Trigonal Ta3TiC2Sn2 from first principles

Ta3TiC2Sn2 was built from Nb3TiC2Sn2 (P3m1; itself a constructed crystal) by replacing Nb by Ta.

How was it computed?
The geometry is from r2SCAN (our DFT code, 500 eV cutoff) under symmetry constraints. Values from PBEsol (our DFT code) follow a separate relaxation.

Computing times, on virtual CPUs of a shared AMD EPYC server
Method | k-points | One run
r2SCAN (our DFT code) | 13×13×3 | 70 s on 1 CPU
PBEsol (our DFT code) | 13×13×3 | 43 s on 1 CPU
SCAN (VASP) | 13×13×3 | not given
TM (VASP) | 13×13×3 | not given
HSE06 (our DFT code) | 11×11×3 | 61 s on 6 CPUs
One run is the wall time to compute the 8-atom cell from scratch, at fixed geometry with those k-points, plus any analysis of its bands, orbitals and charges, which differs between methods.

The formation energy's elemental references include diamond-cubic C. The resistivity is only the part that phonons cause in a perfect, ordered crystal, by the Boltzmann equation with harmonic phonons and no thermal expansion. In tests, half of 74 compounds measured 1.1 to 2 times r2SCAN's value, or 1.2 to 2.1 times PBEsol's, in part from their defects. A quarter measured more, carbides often several times as much, and a few about a third less than was computed. Spin-orbit coupling is left out, and can matter with Ta: in tests with Ta, W, Re, Ir and Pt, leaving it out put the resistivity 4 to 36% low. The mean over directions is the inverse of the mean conductivity, and is near a polycrystal's value.

Where are the atoms?
The crystal is trigonal, P3m1 (No. 156), with a = 3.237 Å, c = 13.660 Å. Its sites are C 1c (2/3, 1/3, 0.4183), 1c (2/3, 1/3, 0.9213); Ti 1a (0, 0, 0.9990); Ta 1a (0, 0, 0.3349), 1b (1/3, 2/3, 0.5019), 1b (1/3, 2/3, 0.8385); Sn 1a (0, 0, 0.6699), 1b (1/3, 2/3, 0.1659).

What does the calculation predict?
Property | Method and value
Formation energy (eV/atom) | r2SCAN gives −0.522, PBEsol gives −0.549
Volume per atom (Å³) | r2SCAN gives 15.49, PBEsol gives 15.18
Resistivity from phonons at 300 K (mean over directions), in μΩ cm | r2SCAN gives 20.2, PBEsol gives 22.1
Bulk modulus (GPa) | PBEsol gives 136

It has no band gap in r2SCAN, and the states at the Fermi level are mainly Ta d and Ti d. It has none in HSE06 either.

What is known of its stability?
At 0 K, r2SCAN finds no imaginary vibration in a supercell of 400 atoms.